Relaxed crystal structures

Pd3PtCu6 (P21/m), relaxed in r2SCAN:
{"group": "P2_1/m", "cell": {"a": 7.25, "b": 4.184, "c": 8.861, "beta": 105.55}, "sites": [["Pd", "2e", 0.0496, 0.25, 0.4008], ["Pd", "2e", 0.2504, 0.25, 0.0026], ["Pd", "2e", 0.85, 0.25, 0.8004], ["Pt", "2e", 0.45, 0.25, 0.604], ["Cu", "2e", 0.1561, 0.25, 0.7058], ["Cu", "2e", 0.3544, 0.25, 0.2998], ["Cu", "2e", 0.5454, 0.25, 0.9034], ["Cu", "2e", 0.6472, 0.25, 0.1995], ["Cu", "2e", 0.748, 0.25, 0.4945], ["Cu", "2e", 0.9418, 0.25, 0.103]]}
